Relaxed structures from a DFT study of CN adsorbed on Mo(110) precovered with 10.7 O per nm²

They can include metastable forms and reference structures, such as a clean host or a free molecule. Learned potentials proposed many of the starting structures, and made any amorphous part.

A slab (CMo64NO12), relaxed in rev-vdW-DF2 with the first 32 atoms held:
78
Lattice="10.9074 0 0 -3.6358 10.2836 0 0 0 22.5" pbc="T T F"
Mo 0 0 6
Mo 2.727 0 6
Mo 5.454 0 6
Mo 8.181 0 6
Mo -0.909 2.571 6
Mo 1.818 2.571 6
Mo 4.545 2.571 6
Mo 7.272 2.571 6
Mo -1.818 5.142 6
Mo 0.909 5.142 6
Mo 3.636 5.142 6
Mo 6.363 5.142 6
Mo -2.727 7.713 6
Mo 0 7.713 6
Mo 2.727 7.713 6
Mo 5.454 7.713 6
Mo 0.909 1.285 8.226
Mo 3.636 1.285 8.226
Mo 6.363 1.285 8.226
Mo 9.089 1.285 8.226
Mo 0 3.856 8.226
Mo 2.727 3.856 8.226
Mo 5.454 3.856 8.226
Mo 8.181 3.856 8.226
Mo -0.909 6.427 8.226
Mo 1.818 6.427 8.226
Mo 4.545 6.427 8.226
Mo 7.272 6.427 8.226
Mo -1.818 8.998 8.226
Mo 0.909 8.998 8.226
Mo 3.636 8.998 8.226
Mo 6.363 8.998 8.226
Mo 1.882 2.581 10.448
Mo 4.595 2.573 10.414
Mo 7.354 2.58 10.446
Mo 0.914 5.134 10.446
Mo 6.369 5.147 10.424
Mo 4.609 10.274 10.434
Mo -0.832 2.568 10.453
Mo -1.812 5.124 10.466
Mo 3.66 5.14 10.501
Mo -0.035 7.719 10.533
Mo 2.709 7.705 10.474
Mo 5.417 7.722 10.514
Mo 8.16 7.745 10.454
Mo -3.596 10.268 10.491
Mo -0.86 10.259 10.493
Mo 1.871 10.266 10.474
Mo 6.727 1.22 12.575
Mo 1.248 1.336 12.641
Mo 3.984 1.321 12.618
Mo 5.571 3.691 12.642
Mo -0.955 6.38 12.636
Mo 7.25 6.353 12.587
Mo 9.396 1.324 12.658
Mo 2.832 3.788 12.733
Mo 8.263 3.807 12.722
Mo 0.089 3.852 12.719
Mo 1.762 6.298 12.683
Mo 4.48 6.292 12.738
Mo 3.162 8.853 12.78
Mo -2.343 9.013 12.929
Mo 5.822 8.952 12.875
Mo 0.391 9.002 13.013
O 2.637 0.108 13.739
O 5.374 0.127 13.682
O 10.817 0.121 13.721
O 4.442 10.242 13.664
O 1.438 2.909 13.916
O 4.231 2.883 13.914
O 9.599 2.912 13.906
O 0.295 5.497 13.898
O 3.092 5.453 13.913
O -1.018 7.896 13.94
O 1.822 7.903 13.911
O 7.191 7.892 13.868
C 6.947 4.721 14.017
N 5.873 5.418 14.057

A slab (CMo64NO12), relaxed in rev-vdW-DF2 with the first 32 atoms held:
78
Lattice="10.9074 0 0 -3.6358 10.2836 0 0 0 22.5" pbc="T T F"
Mo 0 0 6
Mo 2.727 0 6
Mo 5.454 0 6
Mo 8.181 0 6
Mo -0.909 2.571 6
Mo 1.818 2.571 6
Mo 4.545 2.571 6
Mo 7.272 2.571 6
Mo -1.818 5.142 6
Mo 0.909 5.142 6
Mo 3.636 5.142 6
Mo 6.363 5.142 6
Mo -2.727 7.713 6
Mo 0 7.713 6
Mo 2.727 7.713 6
Mo 5.454 7.713 6
Mo 0.909 1.285 8.226
Mo 3.636 1.285 8.226
Mo 6.363 1.285 8.226
Mo 9.089 1.285 8.226
Mo 0 3.856 8.226
Mo 2.727 3.856 8.226
Mo 5.454 3.856 8.226
Mo 8.181 3.856 8.226
Mo -0.909 6.427 8.226
Mo 1.818 6.427 8.226
Mo 4.545 6.427 8.226
Mo 7.272 6.427 8.226
Mo -1.818 8.998 8.226
Mo 0.909 8.998 8.226
Mo 3.636 8.998 8.226
Mo 6.363 8.998 8.226
Mo -0.86 2.538 10.422
Mo 4.538 2.552 10.435
Mo 0.942 5.152 10.43
Mo -2.721 7.721 10.445
Mo 2.712 0.007 10.459
Mo 10.901 0.005 10.513
Mo 7.309 2.539 10.474
Mo 1.816 2.569 10.476
Mo -1.768 5.109 10.478
Mo 3.688 5.116 10.508
Mo 6.412 5.1 10.472
Mo 0.011 7.717 10.469
Mo 2.753 7.697 10.475
Mo 5.484 7.655 10.499
Mo 1.812 10.275 10.472
Mo 4.552 10.252 10.458
Mo 6.314 1.127 12.645
Mo 8.402 3.706 12.649
Mo -0.758 6.507 12.645
Mo 8.951 1.046 12.708
Mo 3.564 1.289 12.71
Mo 5.59 3.66 12.679
Mo 2.841 3.873 12.663
Mo 0.235 4.063 12.68
Mo 7.503 6.356 12.676
Mo 1.978 6.454 12.709
Mo 3.682 8.863 12.731
Mo 6.395 8.856 12.727
Mo -1.799 8.974 12.675
Mo 0.96 8.974 12.734
Mo 4.744 6.298 12.832
Mo 0.693 1.426 12.904
O -0.858 2.631 13.605
O 2.084 0.417 13.816
O 7.56 0.248 13.931
O 10.299 0.17 13.923
O 4.892 0.348 13.887
O 4.115 2.918 13.868
O 3.246 5.458 13.901
O 0.512 5.594 13.912
O 4.995 7.949 13.944
O 7.749 7.944 13.885
O -0.485 8.092 13.892
C 7.147 4.58 13.986
O 2.264 8.048 13.954
N 6.115 5.316 14.126

A slab (CMo64NO12), relaxed in rev-vdW-DF2 with the first 32 atoms held:
78
Lattice="10.9074 0 0 -3.6358 10.2836 0 0 0 22.5" pbc="T T F"
Mo 0 0 6
Mo 2.727 0 6
Mo 5.454 0 6
Mo 8.181 0 6
Mo -0.909 2.571 6
Mo 1.818 2.571 6
Mo 4.545 2.571 6
Mo 7.272 2.571 6
Mo -1.818 5.142 6
Mo 0.909 5.142 6
Mo 3.636 5.142 6
Mo 6.363 5.142 6
Mo -2.727 7.713 6
Mo 0 7.713 6
Mo 2.727 7.713 6
Mo 5.454 7.713 6
Mo 0.909 1.285 8.226
Mo 3.636 1.285 8.226
Mo 6.363 1.285 8.226
Mo 9.089 1.285 8.226
Mo 0 3.856 8.226
Mo 2.727 3.856 8.226
Mo 5.454 3.856 8.226
Mo 8.181 3.856 8.226
Mo -0.909 6.427 8.226
Mo 1.818 6.427 8.226
Mo 4.545 6.427 8.226
Mo 7.272 6.427 8.226
Mo -1.818 8.998 8.226
Mo 0.909 8.998 8.226
Mo 3.636 8.998 8.226
Mo 6.363 8.998 8.226
Mo -0.837 2.57 10.442
Mo 4.591 2.567 10.392
Mo 7.351 2.588 10.441
Mo 0.917 5.141 10.441
Mo 3.656 5.128 10.449
Mo 6.369 5.146 10.422
Mo 1.88 2.585 10.453
Mo 9.09 5.126 10.46
Mo -0.029 7.715 10.534
Mo 2.716 7.705 10.507
Mo 8.161 7.736 10.458
Mo -3.592 10.269 10.487
Mo -0.865 10.252 10.488
Mo 1.865 10.273 10.465
Mo 4.605 10.255 10.469
Mo 5.417 7.715 10.56
Mo 1.226 1.326 12.632
Mo 3.969 1.309 12.601
Mo 6.697 1.252 12.561
Mo 9.381 1.336 12.643
Mo 5.509 3.736 12.621
Mo 7.281 6.349 12.607
Mo -0.976 6.37 12.629
Mo 2.806 3.789 12.671
Mo 8.246 3.816 12.715
Mo 0.069 3.856 12.704
Mo 1.826 6.27 12.68
Mo 4.472 6.282 12.731
Mo 3.103 8.925 12.889
Mo -2.358 9 12.921
Mo 0.36 8.986 12.994
Mo 5.81 8.989 12.996
O 2.617 0.109 13.728
O 5.366 0.091 13.675
O 8.032 0.096 13.701
O 10.79 0.104 13.731
O 1.443 2.942 13.884
O 4.16 2.902 13.881
O 9.583 2.927 13.9
O 0.346 5.502 13.861
O -1.027 7.882 13.938
O 1.768 7.854 13.919
O 7.216 7.874 13.907
C 6.909 4.687 14.017
O 4.436 7.849 13.95
N 5.832 5.378 14.068

A slab (CMo64NO12), relaxed in rev-vdW-DF2 with the first 32 atoms held:
78
Lattice="10.9074 0 0 -3.6358 10.2836 0 0 0 22.5" pbc="T T F"
Mo 0 0 6
Mo 2.727 0 6
Mo 5.454 0 6
Mo 8.181 0 6
Mo -0.909 2.571 6
Mo 1.818 2.571 6
Mo 4.545 2.571 6
Mo 7.272 2.571 6
Mo -1.818 5.142 6
Mo 0.909 5.142 6
Mo 3.636 5.142 6
Mo 6.363 5.142 6
Mo -2.727 7.713 6
Mo 0 7.713 6
Mo 2.727 7.713 6
Mo 5.454 7.713 6
Mo 0.909 1.285 8.226
Mo 3.636 1.285 8.226
Mo 6.363 1.285 8.226
Mo 9.089 1.285 8.226
Mo 0 3.856 8.226
Mo 2.727 3.856 8.226
Mo 5.454 3.856 8.226
Mo 8.181 3.856 8.226
Mo -0.909 6.427 8.226
Mo 1.818 6.427 8.226
Mo 4.545 6.427 8.226
Mo 7.272 6.427 8.226
Mo -1.818 8.998 8.226
Mo 0.909 8.998 8.226
Mo 3.636 8.998 8.226
Mo 6.363 8.998 8.226
Mo 4.542 2.559 10.441
Mo 6.377 5.123 10.445
Mo -2.713 7.721 10.424
Mo -0.892 10.277 10.449
Mo -0.871 2.546 10.475
Mo 7.302 2.547 10.466
Mo 1.826 2.569 10.485
Mo -1.792 5.121 10.475
Mo 0.939 5.121 10.459
Mo 3.663 5.129 10.507
Mo 0.023 7.702 10.452
Mo 2.773 7.678 10.485
Mo 5.489 7.679 10.507
Mo -3.611 10.264 10.494
Mo 1.835 10.274 10.482
Mo 4.588 10.253 10.48
Mo 5.523 3.693 12.647
Mo -0.808 6.419 12.57
Mo 7.433 6.378 12.626
Mo 1.01 1.224 12.722
Mo 3.705 1.243 12.713
Mo 6.428 1.158 12.66
Mo 9.137 1.222 12.75
Mo 0.036 3.831 12.743
Mo 2.777 3.791 12.737
Mo 8.251 3.77 12.666
Mo 1.864 6.419 12.739
Mo 3.766 8.91 12.717
Mo -1.674 8.951 12.707
Mo 1.019 8.97 12.655
Mo 4.666 6.319 12.838
Mo 6.505 8.942 12.751
O 2.346 0.251 13.902
O 5.035 0.287 13.865
O 7.716 0.307 13.898
O 10.497 0.293 13.905
O 1.351 2.882 13.905
O 4.158 2.866 13.895
O 9.525 2.88 13.896
O 0.371 5.546 13.873
O 3.182 5.46 13.906
O 7.935 7.907 13.874
O 5.075 8.008 13.905
O 2.273 8.052 13.891
C 7.02 4.665 14.03
N 5.998 5.382 14.162

A slab (CMo64NO12), relaxed in rev-vdW-DF2 with the first 32 atoms held:
78
Lattice="10.9074 0 0 -3.6358 10.2836 0 0 0 22.5" pbc="T T F"
Mo 0 0 6
Mo 2.727 0 6
Mo 5.454 0 6
Mo 8.181 0 6
Mo -0.909 2.571 6
Mo 1.818 2.571 6
Mo 4.545 2.571 6
Mo 7.272 2.571 6
Mo -1.818 5.142 6
Mo 0.909 5.142 6
Mo 3.636 5.142 6
Mo 6.363 5.142 6
Mo -2.727 7.713 6
Mo 0 7.713 6
Mo 2.727 7.713 6
Mo 5.454 7.713 6
Mo 0.909 1.285 8.226
Mo 3.636 1.285 8.226
Mo 6.363 1.285 8.226
Mo 9.089 1.285 8.226
Mo 0 3.856 8.226
Mo 2.727 3.856 8.226
Mo 5.454 3.856 8.226
Mo 8.181 3.856 8.226
Mo -0.909 6.427 8.226
Mo 1.818 6.427 8.226
Mo 4.545 6.427 8.226
Mo 7.272 6.427 8.226
Mo -1.818 8.998 8.226
Mo 0.909 8.998 8.226
Mo 3.636 8.998 8.226
Mo 6.363 8.998 8.226
Mo 5.508 0.01 10.435
Mo -0.829 2.57 10.445
Mo 4.584 2.566 10.412
Mo 7.355 2.586 10.45
Mo 6.365 5.141 10.426
Mo 1.884 2.579 10.45
Mo 0.927 5.138 10.463
Mo 3.655 5.138 10.48
Mo 9.089 5.128 10.457
Mo -0.037 7.715 10.47
Mo 2.708 7.706 10.504
Mo 5.428 7.723 10.546
Mo 8.151 7.741 10.459
Mo -3.591 10.266 10.495
Mo -0.869 10.251 10.484
Mo 4.604 10.25 10.482
Mo 6.699 1.241 12.576
Mo 1.251 1.34 12.638
Mo 3.996 1.305 12.629
Mo 5.566 3.72 12.636
Mo -0.946 6.369 12.611
Mo 7.256 6.359 12.615
Mo 9.393 1.339 12.651
Mo 0.093 3.846 12.715
Mo 2.834 3.785 12.726
Mo 8.276 3.814 12.705
Mo 1.751 6.339 12.666
Mo 4.493 6.251 12.783
Mo 0.42 8.939 12.826
Mo 3.139 8.885 12.822
Mo -2.336 9.027 12.95
Mo 5.829 8.981 12.974
O 1.772 10.209 13.64
O 2.634 0.14 13.72
O 8.07 0.119 13.699
O 10.804 0.107 13.73
O 1.435 2.911 13.917
O 4.221 2.869 13.904
O 9.604 2.924 13.907
O 0.328 5.529 13.873
O 3.02 5.455 13.914
O -0.938 7.915 13.869
O 7.246 7.882 13.916
C 6.974 4.683 14.034
O 4.441 7.887 13.955
N 5.903 5.368 14.111

A slab (Mo64O12), relaxed in rev-vdW-DF2 with the first 32 atoms held:
76
Lattice="10.9074 0 0 -3.6358 10.2836 0 0 0 22.5" pbc="T T F"
Mo 0 0 6
Mo 2.727 0 6
Mo 5.454 0 6
Mo 8.181 0 6
Mo -0.909 2.571 6
Mo 1.818 2.571 6
Mo 4.545 2.571 6
Mo 7.272 2.571 6
Mo -1.818 5.142 6
Mo 0.909 5.142 6
Mo 3.636 5.142 6
Mo 6.363 5.142 6
Mo -2.727 7.713 6
Mo 0 7.713 6
Mo 2.727 7.713 6
Mo 5.454 7.713 6
Mo 0.909 1.285 8.226
Mo 3.636 1.285 8.226
Mo 6.363 1.285 8.226
Mo 9.089 1.285 8.226
Mo 0 3.856 8.226
Mo 2.727 3.856 8.226
Mo 5.454 3.856 8.226
Mo 8.181 3.856 8.226
Mo -0.909 6.427 8.226
Mo 1.818 6.427 8.226
Mo 4.545 6.427 8.226
Mo 7.272 6.427 8.226
Mo -1.818 8.998 8.226
Mo 0.909 8.998 8.226
Mo 3.636 8.998 8.226
Mo 6.363 8.998 8.226
Mo 6.369 5.117 10.406
Mo -2.72 7.7 10.446
Mo 2.742 0.001 10.459
Mo -0.872 2.548 10.47
Mo 1.824 2.572 10.488
Mo 4.558 2.567 10.466
Mo 7.304 2.553 10.456
Mo -1.804 5.126 10.47
Mo 0.932 5.122 10.472
Mo 3.65 5.127 10.477
Mo 0.019 7.698 10.46
Mo 2.773 7.682 10.495
Mo 5.49 7.681 10.483
Mo -3.608 10.265 10.495
Mo 1.843 10.273 10.485
Mo 4.597 10.254 10.494
Mo 5.533 3.736 12.641
Mo 8.166 3.824 12.583
Mo -0.852 6.435 12.576
Mo 3.705 1.243 12.723
Mo 6.427 1.171 12.665
Mo 0.993 1.251 12.736
Mo 2.78 3.796 12.736
Mo 4.684 6.266 12.703
Mo 7.35 6.326 12.654
Mo 1.847 6.413 12.748
Mo 3.808 8.9 12.732
Mo -1.637 8.999 12.7
Mo 1.034 8.977 12.658
Mo 9.125 1.244 12.753
Mo 0.001 3.86 12.752
Mo 6.532 8.934 12.756
O 8.067 7.778 13.825
O 2.332 0.284 13.924
O 5.039 0.288 13.873
O 7.718 0.303 13.902
O 10.485 0.29 13.905
O 1.331 2.913 13.909
O 4.201 2.889 13.885
O 9.413 2.955 13.866
O 3.237 5.457 13.876
O 0.352 5.563 13.889
O 5.141 7.914 13.866
O 2.3 8.046 13.879
